Relaxed point defects in In2SnTe (R3m)

Each is one defect in a periodic cell, named by the atoms that it adds and removes. Nearby atoms may have rearranged, and its site needn't be the most stable one. Unless it was free, the lattice is the bulk crystal's, which may come from another functional.

One In vacancy (In23Sn12Te12), relaxed in r2SCAN+rVV10:
47
Lattice="-9.4302 0 0 4.7151 -8.1668 0 -14.1453 8.1668 22.4539" pbc="T T T"
In 0 -8.033 0.025
In -2.242 -4.15 0.025
In 2.242 -4.15 0.025
Sn -9.43 0 1.864
Sn -7.02 -4.053 2.84
Sn -2.41 -4.053 2.84
Sn -4.715 -0.061 2.84
In -4.715 -5.673 3.269
In 0 -5.445 3.335
In -7.27 -1.247 3.269
In -2.16 -1.247 3.269
Te -4.715 -5.471 6.279
Te 0 -5.445 6.337
Te -7.095 -1.348 6.279
Te -2.335 -1.348 6.279
In -9.43 -2.706 7.546
In -4.715 -2.722 7.492
In -11.774 1.353 7.546
In -7.087 1.353 7.546
Sn -4.715 -2.722 10.304
Sn -9.43 -2.72 10.35
Sn -11.786 1.36 10.35
Sn -7.075 1.36 10.35
In -7.069 -4.081 10.871
In -2.361 -4.081 10.871
In -9.43 0 10.901
In -4.715 -0.004 10.871
Te -14.145 -0.01 13.845
Te -16.511 4.088 13.845
Te -11.779 4.088 13.845
Te -9.43 0 13.87
In -11.791 -1.363 15.115
In -7.069 -1.363 15.115
In -14.145 2.722 15.078
In -9.43 2.727 15.115
Sn -11.777 -1.355 17.922
Sn -7.084 -1.355 17.922
Sn -14.145 2.722 17.874
Sn -9.43 2.709 17.922
In -18.86 5.445 18.502
In -16.484 1.372 18.557
In -11.807 1.372 18.557
In -14.145 5.422 18.557
Te -16.575 1.319 21.434
Te -11.715 1.319 21.434
Te -18.86 5.445 21.419
Te -14.145 5.528 21.434
